Relaxed structures from a DFT study of these cases:
- As on Ga's site with added H near the interface of Al2O3 on As-terminated In0.5Ga0.5As(001)
- As on Ga's site near the interface of Al2O3 on As-terminated In0.5Ga0.5As(001)

They can include metastable forms and reference structures, such as a clean host or a free molecule. Learned potentials proposed many of the starting structures, and made any amorphous part.

A periodic cell (Al58As57Ga23H5In24O81, net moment 1 μB), relaxed in HSE06:
248
Lattice="11.849 0 0 0 11.7451 0 -0.5169 -0.4714 31.2563" pbc="T T T"
As 0.94 0.749 0.209
As 7.955 2.076 0.233
As 4.151 4.705 0.189
As 8.125 7.746 0.26
As 10.659 4.835 0.387
H 5.25 5.737 0.385
As 0.667 6.5 0.482
As 3.473 9.353 0.635
As 9.602 9.693 0.637
In 11.821 2.764 1.548
In 5.803 8.726 1.54
Ga 2.666 11.487 1.583
Ga 8.53 0.005 1.736
In 5.726 2.943 1.67
Ga 9.013 5.938 1.848
Ga 2.63 5.714 1.878
In 11.698 8.61 1.868
As 4.123 1.311 3.008
As 10.11 1.385 3.082
As 7.392 4.417 3.094
As 4.204 7.185 3.149
As 7.259 10.173 3.197
As 1.419 4.125 3.287
As 1.398 10.149 3.269
As 10.148 7.286 3.501
Ga 8.722 2.839 4.541
Ga 2.824 8.654 4.617
In 5.673 11.669 4.633
Ga 2.857 2.732 4.665
In 5.726 5.722 4.678
In 11.593 11.615 4.656
In 11.73 5.654 4.772
Ga 8.66 8.752 4.761
As 7.378 1.354 6.035
As 1.425 1.291 6.116
As 10.037 4.232 6.149
As 1.455 7.237 6.12
As 4.145 10.135 6.112
As 4.184 4.207 6.157
As 7.291 7.226 6.159
As 10.052 10.179 6.201
Ga 2.808 5.772 7.538
Ga 8.688 -0.085 7.61
In 11.646 2.732 7.586
In 5.834 2.766 7.583
Ga 8.68 5.748 7.606
In 5.727 8.704 7.643
In 11.673 8.663 7.625
Ga 2.731 11.525 7.586
As 4.262 1.182 8.966
As 1.313 4.399 8.955
As 10.074 1.313 9.105
As 7.323 4.297 9.104
As 4.139 7.189 9.073
As 10.051 7.204 9.089
As 1.384 10.136 9.125
As 7.334 10.186 9.089
H 4.119 4.054 9.292
As 3.163 3.183 10.155
Ga 8.725 2.829 10.523
Ga 2.77 8.632 10.544
In -0.139 -0.076 10.643
In 11.581 5.719 10.613
In 5.755 5.807 10.599
Ga 8.717 8.734 10.559
In 5.766 11.573 10.658
As 1.473 1.481 11.947
As 7.363 1.411 12.029
As 1.354 7.184 12.022
As 7.338 7.274 12.039
As 4.148 10.057 12.029
As 10.073 4.179 12.09
As 10.09 10.183 12.055
As 4.204 4.378 12.183
Ga 2.711 -0.124 13.297
Ga 8.658 5.71 13.423
Ga 8.757 -0.019 13.502
In -0.199 8.67 13.533
In -0.139 2.703 13.593
In 5.8 2.806 13.607
Ga 2.612 5.707 13.562
In 5.734 8.65 13.619
As 4.11 1.235 14.804
As 9.966 7.146 14.892
As 1.422 10.245 14.852
As 7.39 10.28 14.91
As 3.999 7.135 14.979
As 7.308 4.424 15.076
As 10.117 1.341 15.171
As 1.339 4.236 15.16
Ga 8.774 8.791 16.324
Ga 2.837 8.873 16.328
In 5.607 -0.19 16.388
Ga 2.771 2.54 16.42
Ga 8.698 2.937 16.486
In 11.511 5.794 16.505
In -0.098 -0.232 16.627
In 5.509 5.721 16.598
As 0.727 7.983 17.528
As 6.57 7.98 17.521
H 8.415 0.328 17.736
As 2.121 0.583 17.79
As 7.309 1.367 17.773
As 4.567 3.506 17.768
As 10.628 9.474 17.935
As 4.683 9.612 17.895
As 9.986 4.508 18.259
H 1.033 7.683 18.981
Al 3.009 3.953 19.452
O 9.594 -0.226 19.748
O 1.41 4.665 19.761
O 6.88 5.904 19.834
Al -0.163 3.749 19.873
Al 6.917 7.848 19.915
O -0.004 1.963 19.973
Al 8.634 5.716 19.982
Al 1.57 1.054 20.089
Al 7.467 1.744 20.198
O 6.944 9.618 20.199
O 4.514 0.359 20.324
O 8.774 7.489 20.405
Al 10.4 1.057 20.507
O 9.133 2.342 20.528
Al 8.328 10.678 20.521
O 3.825 5.168 20.567
Al 5.619 10.822 20.612
O 2.748 2.503 20.671
O 6.102 2.797 20.714
Al 4.505 1.97 20.765
O 7.117 0.169 20.948
Al 5.478 5.752 20.883
Al 2.135 5.843 21.05
O 5.454 7.516 21.094
O 1.129 -0.121 21.285
O 2.636 7.522 21.411
O 11.152 3.868 21.599
O 8.747 4.963 21.608
O 0.397 6.387 21.607
Al 9.838 8.254 21.664
O -0.31 8.887 21.851
O 9.136 9.884 21.879
Al 9.34 3.328 22.021
Al 4.143 8.323 22.012
O 4.733 10.04 22.014
O 10.5 0.747 22.285
O 6.247 5.13 22.409
Al 1.083 7.852 22.391
Al 0.644 10.399 22.37
O 4.424 2.657 22.502
Al 6.186 3.33 22.464
O 1.997 4.764 22.505
O 7.8 2.553 22.65
Al 0.199 4.986 22.636
Al 2.72 3.196 22.728
Al 7.929 5.897 22.923
O 9.271 7.173 22.987
O 1.927 9.398 23.032
Al 9.735 10.857 23.225
Al 11.421 1.851 23.331
O 1.247 2.43 23.301
Al 4.797 10.979 23.577
O 10.109 3.003 23.676
O 4.104 7.724 23.716
O 5.897 0.747 23.757
O 11.408 10.732 23.822
O 8.471 0.025 24.018
Al 7.476 1.485 24.02
O 3.544 0.515 24.113
O 1.24 7.296 24.089
O 7.088 7.043 24.243
O 6.125 3.154 24.315
O -0.397 5.171 24.321
Al 4.641 1.942 24.433
O 8.323 4.856 24.385
O 6.13 10.005 24.367
O 9.045 9.439 24.521
O 3.229 3.295 24.607
Al 8.805 7.718 24.624
Al 2.581 8.569 24.557
Al 5.389 7.182 24.783
O 3.766 9.969 24.846
Al 9.966 4.292 24.899
O -0.014 1.4 25.003
Al 7.708 10.449 24.954
Al 6.681 4.641 25.096
Al 1.54 2.39 25.199
O 5.109 5.477 25.257
Al 0.825 6.085 25.323
Al -0.121 -0.281 25.397
Al 3.028 -0.296 25.666
O 7.904 1.669 25.808
Al 3.598 4.61 25.8
O 2.483 5.901 25.94
O 1.363 10.741 25.934
O 9.582 6.983 25.955
Al 5.318 9.843 25.987
O 1 3.684 26.229
O 2.468 1.302 26.274
O 4.946 1.976 26.257
O 5.328 8.087 26.313
O 2.232 8.435 26.312
O 9.868 3.454 26.447
O 10.336 0.051 26.484
Al 9.529 1.669 26.604
O 7.108 10.247 26.589
O 6.823 4.104 26.744
Al 6.56 2.342 26.752
O 0.307 6.704 26.91
O 4.421 11.11 26.87
Al 10.597 7.55 27.24
O 11.154 9.248 27.264
Al 1.145 9.552 27.337
O 3.517 3.854 27.443
Al 3.508 2.035 27.527
Al 2.158 6.984 27.47
Al 1.121 3.656 27.966
Al 5.214 7.615 28.047
Al 10.637 10.823 27.985
O 3.842 6.525 28.248
Al 9.701 3.709 28.302
Al 6.765 4.848 28.341
Al 7.696 10.018 28.25
O 9.383 1.935 28.371
O 6.905 2.024 28.415
O 6.597 6.581 28.426
O 8.408 8.467 28.376
O 0.477 11.12 28.371
O 1.864 2.128 28.605
Al 4.76 11.219 28.632
O 11.366 4.102 28.667
O 1.695 5.286 28.696
O 1.79 8.446 28.652
O 9.055 11.116 28.705
O 8.471 4.913 28.753
O 10.347 6.756 28.827
O 4.716 9.156 28.777
O 4.462 1.336 28.89
Al 3.624 4.887 28.964
O 6.555 11.174 29.002
Al 8.446 6.861 29.092
Al 8.002 0.806 29.194
O 5.434 4.096 29.206
O 2.99 11.037 29.178
Al 1.566 0.457 29.336
Al -0.076 5.73 29.327
Al 3.073 9.276 29.578
Al 5.677 2.354 29.686
H 9.497 9.434 30.463

A periodic cell (Al58As57Ga23H5In24O81, charge -1), relaxed in HSE06:
248
Lattice="11.849 0 0 0 11.7451 0 -0.5169 -0.4714 31.2563" pbc="T T T"
As 0.948 0.761 0.199
As 7.954 2.073 0.228
As 4.141 4.682 0.171
As 8.128 7.747 0.248
As 10.66 4.832 0.376
H 5.239 5.714 0.373
As 0.668 6.5 0.48
As 3.478 9.361 0.629
As 9.607 9.693 0.628
In 11.82 2.765 1.549
In 5.803 8.721 1.541
Ga 2.668 11.494 1.58
Ga 8.537 0.001 1.737
In 5.724 2.933 1.675
Ga 9.011 5.935 1.837
Ga 2.628 5.697 1.871
In 11.695 8.609 1.874
As 4.124 1.305 3.013
As 10.117 1.381 3.075
As 7.388 4.418 3.081
As 4.207 7.166 3.128
As 7.262 10.17 3.191
As 1.415 4.122 3.29
As 1.398 10.157 3.255
As 10.145 7.278 3.496
Ga 8.722 2.837 4.527
Ga 2.829 8.648 4.584
In 5.68 11.664 4.645
Ga 2.855 2.731 4.675
In 5.723 5.715 4.682
In 11.601 11.618 4.665
In 11.727 5.652 4.786
Ga 8.661 8.746 4.766
As 7.389 1.361 6.024
As 1.431 1.286 6.125
As 10.023 4.224 6.138
As 1.46 7.256 6.095
As 4.149 10.103 6.083
As 4.183 4.205 6.162
As 7.288 7.221 6.16
As 10.056 10.177 6.2
Ga 2.788 5.783 7.53
Ga 8.691 -0.082 7.613
In 5.827 2.742 7.592
In 11.651 2.752 7.587
Ga 8.675 5.739 7.614
In 11.679 8.659 7.631
Ga 2.77 11.506 7.573
In 5.725 8.702 7.653
As 4.273 1.144 8.931
As 1.286 4.439 8.918
As 10.084 1.317 9.108
As 7.31 4.292 9.11
As 4.136 7.183 9.077
As 10.047 7.205 9.091
As 1.391 10.142 9.122
As 7.342 10.181 9.092
H 4.097 4.036 9.306
As 3.12 3.159 10.157
Ga 8.722 2.828 10.527
Ga 2.766 8.631 10.547
In 11.589 5.717 10.598
In 5.726 5.785 10.63
Ga 8.718 8.732 10.561
In 5.752 11.577 10.63
In -0.131 -0.073 10.661
As 7.347 1.411 12.03
As 1.465 1.456 12.004
As 1.358 7.179 12.031
As 7.335 7.272 12.033
As 4.147 10.06 12.034
As 10.079 4.181 12.093
As 10.089 10.181 12.06
As 4.195 4.385 12.227
Ga 2.697 -0.147 13.329
Ga 8.656 5.713 13.42
Ga 8.749 -0.019 13.497
In -0.193 8.67 13.537
In -0.147 2.692 13.61
In 5.79 2.833 13.605
Ga 2.646 5.721 13.578
In 5.727 8.642 13.617
As 4.115 1.236 14.81
As 9.967 7.146 14.898
As 1.425 10.225 14.896
As 7.389 10.274 14.912
As 3.989 7.162 15.024
As 7.316 4.424 15.088
As 10.105 1.338 15.186
As 1.344 4.24 15.165
Ga 8.776 8.791 16.33
In 5.612 -0.186 16.385
Ga 2.772 2.541 16.42
Ga 2.837 8.878 16.393
Ga 8.701 2.943 16.489
In 11.517 5.794 16.504
In -0.106 -0.23 16.637
In 5.516 5.724 16.597
As 6.573 7.985 17.539
As 0.716 7.977 17.568
H 8.416 0.333 17.74
As 2.115 0.592 17.802
As 7.311 1.373 17.771
As 4.569 3.501 17.783
As 4.708 9.637 17.941
As 10.62 9.475 17.955
As 9.99 4.511 18.268
H 0.985 7.652 19.024
Al 3.006 3.956 19.451
O 9.587 -0.223 19.759
O 1.409 4.668 19.766
O 6.888 5.896 19.843
Al -0.166 3.751 19.875
Al 6.925 7.842 19.922
O -0.005 1.965 19.984
Al 8.643 5.711 19.985
Al 1.57 1.056 20.097
Al 7.467 1.741 20.185
O 6.95 9.605 20.219
O 4.495 0.368 20.337
O 8.779 7.483 20.414
Al 10.397 1.06 20.51
O 9.13 2.342 20.534
Al 8.319 10.679 20.528
O 3.824 5.168 20.572
Al 5.595 10.809 20.567
O 2.742 2.515 20.696
O 6.113 2.803 20.714
Al 4.51 1.985 20.75
O 7.099 0.167 20.929
Al 5.481 5.745 20.884
Al 2.135 5.845 21.05
O 5.456 7.508 21.099
O 1.127 -0.117 21.297
O 2.635 7.525 21.41
O 11.154 3.865 21.606
O 8.752 4.961 21.616
O 0.396 6.388 21.608
Al 9.839 8.258 21.664
O -0.309 8.888 21.854
O 9.139 9.888 21.884
Al 9.34 3.326 22.025
Al 4.146 8.322 22.006
O 4.726 10.037 22
O 10.498 0.749 22.29
O 6.25 5.129 22.414
Al 1.083 7.853 22.391
Al 0.643 10.4 22.375
O 4.433 2.662 22.499
Al 6.192 3.328 22.463
O 1.998 4.768 22.507
Al 0.201 4.986 22.637
O 7.804 2.553 22.658
Al 2.72 3.191 22.697
Al 7.933 5.899 22.923
O 9.275 7.175 22.99
O 1.925 9.398 23.034
Al 9.738 10.867 23.223
Al 11.425 1.857 23.328
O 1.25 2.434 23.293
Al 4.798 10.981 23.559
O 10.11 3.003 23.681
O 4.104 7.724 23.713
O 5.898 0.746 23.76
O 11.408 10.733 23.826
O 8.47 0.027 24.018
Al 7.474 1.487 24.025
O 3.543 0.517 24.102
O 1.243 7.294 24.087
O 7.09 7.046 24.241
O 6.128 3.152 24.316
O -0.398 5.173 24.32
Al 4.64 1.945 24.425
O 8.325 4.859 24.387
O 6.129 10.002 24.354
O 9.046 9.44 24.524
O 3.231 3.296 24.6
Al 8.806 7.72 24.625
Al 2.584 8.568 24.554
Al 5.39 7.182 24.777
O 3.768 9.972 24.836
Al 9.967 4.293 24.901
Al 7.705 10.447 24.944
O -0.004 1.404 24.997
Al 6.682 4.64 25.093
Al 1.549 2.397 25.186
O 5.111 5.477 25.252
Al 0.829 6.081 25.32
Al -0.116 -0.274 25.396
Al 3.03 -0.293 25.655
O 7.904 1.67 25.812
Al 3.599 4.61 25.792
O 2.488 5.906 25.935
O 1.367 10.744 25.928
O 9.583 6.982 25.954
Al 5.317 9.845 25.974
O 1.005 3.694 26.216
O 2.471 1.305 26.264
O 4.945 1.979 26.251
O 5.326 8.089 26.305
O 2.237 8.438 26.309
O 9.869 3.456 26.449
O 10.34 0.059 26.481
Al 9.527 1.673 26.608
O 7.105 10.247 26.579
O 6.823 4.106 26.741
Al 6.557 2.344 26.753
O 0.309 6.71 26.9
O 4.423 11.113 26.859
Al 10.6 7.552 27.236
O 11.155 9.252 27.257
Al 1.148 9.556 27.333
O 3.515 3.857 27.437
Al 3.508 2.037 27.52
Al 2.157 6.984 27.467
Al 1.125 3.664 27.955
Al 5.213 7.618 28.04
Al 10.638 10.826 27.98
O 3.843 6.528 28.243
Al 7.696 10.019 28.24
Al 9.703 3.71 28.31
Al 6.767 4.853 28.336
O 9.383 1.938 28.374
O 6.903 2.026 28.415
O 6.597 6.586 28.415
O 8.411 8.468 28.363
O 0.478 11.124 28.362
O 1.864 2.132 28.591
O 1.79 8.449 28.647
Al 4.76 11.221 28.623
O 11.371 4.104 28.659
O 8.472 4.919 28.746
O 1.694 5.295 28.685
O 9.054 11.118 28.694
O 10.351 6.758 28.822
O 4.715 9.159 28.766
O 4.462 1.338 28.883
Al 3.627 4.888 28.96
O 6.554 11.173 28.992
Al 8.45 6.866 29.09
Al 7.999 0.806 29.197
O 5.436 4.1 29.198
O 2.99 11.039 29.163
Al 1.567 0.462 29.329
Al -0.076 5.73 29.333
Al 3.074 9.279 29.574
Al 5.674 2.358 29.689
H 9.512 9.432 30.456

A periodic cell (Al58As56Ga24H5In24O81, charge -1), relaxed in r2SCAN:
248
Lattice="11.849 0 0 0 11.7451 0 -0.5169 -0.4714 31.2563" pbc="T T T"
As 0.935 0.753 0.213
As 7.932 2.081 0.236
As 4.133 4.709 0.189
As 8.117 7.742 0.25
As 10.656 4.844 0.395
H 5.238 5.738 0.376
As 0.675 6.516 0.505
As 3.481 9.363 0.625
As 9.595 9.706 0.627
In 11.807 2.766 1.568
In 5.793 8.726 1.576
Ga 2.656 11.476 1.594
In 5.724 2.965 1.708
Ga 8.525 0.008 1.755
Ga 2.632 5.714 1.905
Ga 9.01 5.94 1.862
In 11.665 8.617 1.901
As 4.11 1.316 3.004
As 10.086 1.397 3.108
As 7.393 4.44 3.131
As 4.201 7.178 3.18
As 7.276 10.167 3.217
As 1.423 4.122 3.3
As 1.393 10.139 3.278
As 10.121 7.285 3.53
In 5.68 -0.064 4.625
Ga 8.695 2.84 4.593
Ga 2.81 8.642 4.639
Ga 2.85 2.724 4.684
In 5.764 5.779 4.747
In 11.61 11.636 4.661
In 11.726 5.654 4.788
Ga 8.625 8.718 4.832
As 1.425 1.302 6.137
As 7.346 1.357 6.097
As 4.191 4.211 6.144
As 4.106 10.176 6.06
As 10.018 4.251 6.168
As 1.478 7.192 6.164
As 10.08 10.177 6.182
As 7.195 7.334 6.295
Ga 8.756 -0.082 7.606
In 11.683 2.796 7.595
Ga 2.807 5.683 7.599
Ga 8.646 5.796 7.592
In 11.696 8.666 7.629
Ga 2.803 11.58 7.634
In 5.785 2.795 7.651
In 5.537 8.936 7.875
H 4.548 10.199 9.048
As 4.126 1.372 9.089
As 10.101 1.351 9.085
As 1.41 4.272 9.074
As 7.364 4.286 9.109
As 4.124 7.107 9.1
As 10.086 7.181 9.088
As 1.447 10.116 9.114
As 7.524 10.162 9.095
In 5.599 11.388 10.393
In -0.167 -0.146 10.548
Ga 2.787 2.835 10.541
Ga 8.698 2.769 10.552
In 5.729 5.709 10.592
In 11.626 5.674 10.561
Ga 2.786 8.583 10.564
Ga 8.796 8.695 10.576
As 7.286 1.286 11.926
As 1.407 1.378 11.997
As 1.358 7.139 12.031
As 7.333 7.23 12.003
As 4.141 4.234 12.089
As 10.065 4.178 12.059
As 4.155 10.003 12.067
As 10.127 10.162 12.082
Ga 2.795 -0.162 13.333
Ga 8.735 -0.011 13.438
Ga 8.661 5.702 13.403
In 5.835 2.779 13.509
Ga 2.679 5.659 13.503
In -0.164 8.636 13.541
In -0.159 2.772 13.603
In 5.776 8.618 13.62
As 4.152 1.245 14.801
As 9.971 7.126 14.886
As 1.435 10.242 14.856
As 7.439 10.262 14.894
As 7.315 4.394 15.042
As 4.016 7.099 14.963
As 10.122 1.32 15.136
As 1.394 4.229 15.157
Ga 2.862 8.849 16.301
Ga 8.799 8.773 16.326
In 5.639 -0.222 16.358
Ga 2.79 2.508 16.421
Ga 8.703 2.914 16.442
In 11.532 5.773 16.488
In -0.101 -0.242 16.63
In 5.536 5.695 16.583
As 0.76 7.959 17.524
As 6.594 7.962 17.517
H 8.431 0.32 17.735
As 2.114 0.581 17.803
As 7.325 1.358 17.756
As 4.566 3.49 17.786
As 4.689 9.6 17.889
As 10.648 9.448 17.953
As 9.981 4.508 18.247
H 1.077 7.655 18.976
Al 3 3.967 19.437
O 9.608 -0.234 19.746
O 1.401 4.679 19.749
O 6.882 5.898 19.829
Al -0.174 3.761 19.858
Al 6.923 7.849 19.906
O -0.004 1.974 19.973
Al 8.638 5.712 19.97
Al 1.573 1.072 20.09
Al 7.471 1.752 20.174
O 6.946 9.619 20.192
O 4.516 0.381 20.316
O 8.775 7.488 20.403
Al 10.404 1.06 20.501
O 9.136 2.342 20.525
Al 8.331 10.678 20.517
O 3.818 5.179 20.557
Al 5.616 10.831 20.589
Al 4.509 2.002 20.729
O 2.734 2.522 20.676
O 6.119 2.816 20.701
O 7.122 0.177 20.936
Al 5.476 5.755 20.875
Al 2.127 5.859 21.035
O 5.456 7.522 21.085
O 1.143 -0.1 21.295
O 2.634 7.536 21.401
O 11.145 3.88 21.589
O 8.744 4.968 21.604
O 0.385 6.407 21.595
Al 9.851 8.256 21.653
O -0.302 8.91 21.843
O 9.132 9.881 21.88
Al 9.339 3.334 22.017
Al 4.147 8.332 22
O 4.734 10.05 21.998
O 10.501 0.748 22.281
O 6.242 5.142 22.406
Al 1.083 7.869 22.385
Al 0.655 10.417 22.375
O 4.426 2.676 22.483
Al 6.188 3.34 22.455
O 1.988 4.778 22.493
Al 0.187 5.004 22.623
O 7.803 2.564 22.652
Al 2.713 3.202 22.701
Al 7.929 5.913 22.916
O 9.298 7.174 22.985
O 1.937 9.411 23.032
Al 9.741 10.863 23.217
Al 11.418 1.855 23.334
O 1.243 2.435 23.294
Al 4.799 10.99 23.562
O 5.895 0.756 23.743
O 10.107 3.01 23.676
O 4.108 7.729 23.706
O 11.414 10.738 23.824
O 8.475 0.032 24.009
Al 7.475 1.49 24.016
O 3.536 0.526 24.1
O 1.241 7.305 24.081
O 7.098 7.077 24.216
O 6.12 3.16 24.307
O 11.445 5.183 24.309
Al 4.637 1.955 24.421
O 8.317 4.867 24.381
O 6.139 10.015 24.356
O 9.064 9.448 24.527
O 3.227 3.307 24.599
Al 8.818 7.726 24.619
Al 2.589 8.576 24.556
Al 5.401 7.193 24.771
O 3.773 9.979 24.837
Al 9.962 4.305 24.9
O -0.021 1.409 25.009
Al 7.718 10.454 24.953
Al 6.684 4.632 25.102
Al 1.537 2.404 25.193
O 5.123 5.488 25.255
Al 0.828 6.084 25.311
Al -0.124 -0.276 25.401
Al 3.027 -0.286 25.658
O 7.899 1.67 25.808
Al 3.609 4.62 25.793
O 2.489 5.909 25.927
O 1.365 10.746 25.928
O 9.577 6.969 25.953
Al 5.323 9.856 25.979
O 0.986 3.702 26.221
O 2.463 1.313 26.269
O 4.942 1.981 26.25
O 5.333 8.097 26.302
O 2.247 8.444 26.314
O 9.863 3.462 26.447
O 10.321 0.045 26.479
Al 9.528 1.672 26.603
O 7.113 10.259 26.587
O 6.824 4.096 26.748
Al 6.555 2.333 26.764
O 0.307 6.716 26.886
O 4.423 11.123 26.863
Al 10.598 7.547 27.237
O 11.153 9.25 27.257
Al 1.148 9.56 27.336
O 3.513 3.863 27.438
Al 3.503 2.043 27.527
Al 2.15 6.983 27.47
Al 1.11 3.67 27.962
Al 5.213 7.623 28.037
Al 10.628 10.822 27.988
O 3.842 6.53 28.237
Al 9.698 3.711 28.307
Al 6.763 4.853 28.342
Al 7.694 10.02 28.254
O 9.383 1.936 28.372
O 6.9 2.023 28.427
O 6.597 6.588 28.41
O 8.415 8.467 28.359
O 0.47 11.133 28.362
O 1.854 2.139 28.599
Al 4.754 11.224 28.633
O 11.361 4.106 28.674
O 1.686 5.304 28.687
O 1.779 8.447 28.653
O 9.05 11.119 28.713
O 8.47 4.918 28.754
O 10.353 6.758 28.829
O 4.707 9.164 28.762
O 4.456 1.344 28.89
Al 3.625 4.895 28.969
O 6.547 11.173 29.003
Al 8.449 6.865 29.098
Al 7.999 0.809 29.213
O 5.428 4.103 29.202
O 2.976 11.041 29.162
Al 1.554 0.467 29.34
Al -0.084 5.728 29.367
Al 3.066 9.279 29.577
Al 5.668 2.361 29.706
H 9.534 9.421 30.46

A periodic cell (Al58As56Ga24H5In24O81, charge -1), relaxed in r2SCAN:
248
Lattice="11.849 0 0 0 11.7451 0 -0.5169 -0.4714 31.2563" pbc="T T T"
As 0.926 0.747 0.213
As 7.932 2.081 0.236
As 4.122 4.687 0.179
As 8.111 7.745 0.243
As 10.643 4.836 0.384
H 5.231 5.71 0.376
As 0.666 6.508 0.496
As 3.465 9.356 0.624
As 9.595 9.704 0.624
In 11.792 2.761 1.568
In 5.783 8.724 1.563
Ga 2.64 11.465 1.607
In 5.704 2.928 1.705
Ga 8.531 0.007 1.753
Ga 8.997 5.935 1.848
Ga 2.619 5.697 1.891
In 11.674 8.618 1.891
As 4.07 1.313 3.015
As 10.087 1.386 3.114
As 7.378 4.42 3.108
As 4.184 7.169 3.159
As 7.261 10.173 3.204
As 1.413 4.117 3.292
As 1.367 10.145 3.299
As 10.125 7.278 3.508
In 5.652 -0.066 4.618
Ga 8.688 2.832 4.579
Ga 2.791 8.625 4.626
In 11.654 -0.033 4.723
Ga 2.753 2.676 4.726
In 5.716 5.726 4.707
In 11.715 5.64 4.777
Ga 8.654 8.745 4.782
As 4.157 10.09 6.044
As 7.326 1.351 6.083
As 4.151 4.195 6.141
As 1.561 1.167 6.241
As 10.037 4.208 6.165
As 1.466 7.177 6.159
As 7.301 7.216 6.185
As 10.061 10.201 6.173
In -0.098 2.714 7.508
Ga 8.695 -0.099 7.613
In 5.768 2.792 7.628
Ga 2.804 5.685 7.611
Ga 8.691 5.735 7.601
In 11.66 8.652 7.586
In 5.703 8.714 7.658
Ga 3.269 11.097 8.12
As 10.083 1.359 9.046
H 4.338 10.209 8.983
As 1.383 4.264 9.057
As 7.339 4.287 9.103
As 4.124 7.159 9.079
As 10.049 7.201 9.084
As 7.36 10.18 9.094
As 4.175 1.405 9.168
As 1.337 10.05 9.184
Ga 8.73 2.809 10.517
Ga 2.761 2.855 10.549
In 11.621 5.698 10.54
In 5.746 -0.137 10.6
In 11.633 -0.109 10.556
In 5.703 5.729 10.575
Ga 2.741 8.574 10.582
Ga 8.71 8.713 10.552
As 1.394 1.383 11.998
As 7.391 1.387 12.031
As 7.309 7.229 12.006
As 4.172 10.039 12.008
As 10.074 4.205 12.054
As 4.128 4.251 12.089
As 1.358 7.118 12.053
As 10.086 10.162 12.063
Ga 2.795 -0.167 13.312
Ga 8.656 5.713 13.402
Ga 8.772 -0.022 13.494
In 5.808 2.825 13.547
Ga 2.674 5.652 13.526
In -0.181 8.645 13.517
In -0.163 2.785 13.601
In 5.75 8.639 13.598
As 4.141 1.245 14.796
As 1.427 10.246 14.836
As 9.965 7.138 14.883
As 7.42 10.265 14.899
As 4.009 7.114 14.96
As 7.317 4.417 15.059
As 10.138 1.337 15.161
As 1.387 4.226 15.171
Ga 8.787 8.778 16.326
Ga 2.851 8.858 16.294
In 5.629 -0.21 16.364
Ga 2.784 2.504 16.426
Ga 8.7 2.927 16.458
In 11.524 5.783 16.485
In -0.088 -0.239 16.633
In 5.526 5.714 16.587
As 0.753 7.968 17.519
As 6.584 7.974 17.521
H 8.424 0.327 17.735
As 2.125 0.572 17.808
As 7.318 1.366 17.76
As 4.561 3.501 17.78
As 10.642 9.457 17.947
As 4.675 9.61 17.886
As 9.978 4.518 18.249
H 1.072 7.666 18.971
Al 2.998 3.972 19.437
O 9.605 -0.226 19.744
O 1.398 4.685 19.747
O 6.877 5.905 19.828
Al -0.176 3.767 19.858
Al 6.918 7.857 19.908
O -0.005 1.98 19.967
Al 8.633 5.72 19.971
Al 1.571 1.076 20.089
Al 7.468 1.759 20.18
O 6.942 9.628 20.191
O 4.515 0.386 20.317
O 8.771 7.496 20.402
Al 10.402 1.067 20.5
O 9.134 2.35 20.523
Al 8.329 10.685 20.516
O 3.815 5.185 20.555
Al 5.616 10.839 20.596
Al 4.504 2.006 20.733
O 2.732 2.526 20.666
O 6.113 2.821 20.701
O 7.121 0.184 20.94
Al 5.472 5.762 20.875
Al 2.124 5.864 21.034
O 5.453 7.529 21.085
O 1.139 -0.094 21.295
O 2.63 7.542 21.399
O 11.143 3.885 21.588
O 8.74 4.974 21.604
O 0.381 6.412 21.593
Al 9.847 8.262 21.653
O -0.305 8.915 21.841
O 9.13 9.887 21.878
Al 9.336 3.34 22.017
Al 4.142 8.338 22.001
O 4.73 10.055 21.999
O 10.498 0.756 22.28
O 6.238 5.148 22.405
Al 1.08 7.874 22.383
Al 0.652 10.422 22.375
O 4.42 2.682 22.483
Al 6.183 3.346 22.455
O 1.985 4.785 22.493
O 7.799 2.569 22.649
Al 0.184 5.009 22.623
Al 2.711 3.212 22.713
Al 7.925 5.918 22.917
O 9.293 7.179 22.983
O 1.934 9.416 23.03
Al 9.736 10.868 23.217
Al 11.414 1.861 23.335
O 1.239 2.442 23.294
Al 4.795 10.995 23.563
O 5.891 0.761 23.741
O 10.103 3.017 23.676
O 4.104 7.733 23.706
O 11.409 10.743 23.822
O 8.47 0.039 24.007
Al 7.471 1.497 24.015
O 3.532 0.531 24.101
O 1.237 7.311 24.079
O 7.094 7.084 24.213
O 6.115 3.164 24.305
O 11.441 5.188 24.309
Al 4.634 1.958 24.423
O 8.312 4.872 24.382
O 6.136 10.021 24.355
O 9.06 9.454 24.524
O 3.225 3.312 24.599
Al 8.814 7.733 24.617
Al 2.585 8.58 24.556
Al 5.397 7.197 24.771
O 3.77 9.983 24.836
Al 9.958 4.311 24.902
O -0.024 1.411 25.008
Al 7.715 10.461 24.952
Al 6.68 4.633 25.104
Al 1.531 2.406 25.196
O 5.121 5.492 25.255
Al 0.824 6.09 25.31
Al -0.129 -0.274 25.401
Al 3.023 -0.283 25.659
O 7.894 1.673 25.808
Al 3.605 4.625 25.795
O 2.485 5.913 25.925
O 9.575 6.973 25.949
O 1.361 10.749 25.925
Al 5.32 9.86 25.979
O 0.982 3.705 26.22
O 2.46 1.316 26.269
O 4.939 1.983 26.25
O 5.329 8.101 26.301
O 2.244 8.447 26.314
O 9.858 3.465 26.447
O 10.317 0.049 26.478
Al 9.522 1.676 26.605
O 7.109 10.263 26.586
O 6.82 4.097 26.749
Al 6.551 2.334 26.769
O 0.302 6.721 26.885
O 4.418 11.125 26.864
Al 10.592 7.553 27.235
O 11.149 9.256 27.253
Al 1.144 9.563 27.335
O 3.509 3.865 27.438
Al 3.498 2.044 27.53
Al 2.146 6.985 27.471
Al 1.107 3.672 27.962
Al 5.208 7.626 28.036
Al 10.625 10.826 27.988
O 3.839 6.531 28.235
Al 9.695 3.713 28.312
Al 6.759 4.857 28.341
O 8.415 8.468 28.35
Al 7.692 10.021 28.252
O 9.378 1.938 28.373
O 6.895 2.024 28.43
O 6.593 6.592 28.406
O 0.468 11.137 28.359
O 1.85 2.141 28.599
Al 4.749 11.225 28.634
O 11.359 4.11 28.671
O 1.682 5.31 28.681
O 1.773 8.45 28.652
O 9.047 11.12 28.712
O 8.467 4.923 28.75
O 10.349 6.762 28.825
O 4.701 9.166 28.763
O 4.454 1.345 28.889
Al 3.623 4.897 28.969
O 6.543 11.171 29.002
Al 8.447 6.869 29.094
Al 7.995 0.809 29.216
O 5.425 4.107 29.2
O 2.972 11.043 29.164
Al 1.549 0.468 29.345
Al -0.087 5.733 29.36
Al 3.059 9.281 29.579
Al 5.663 2.364 29.71
H 9.527 9.422 30.456
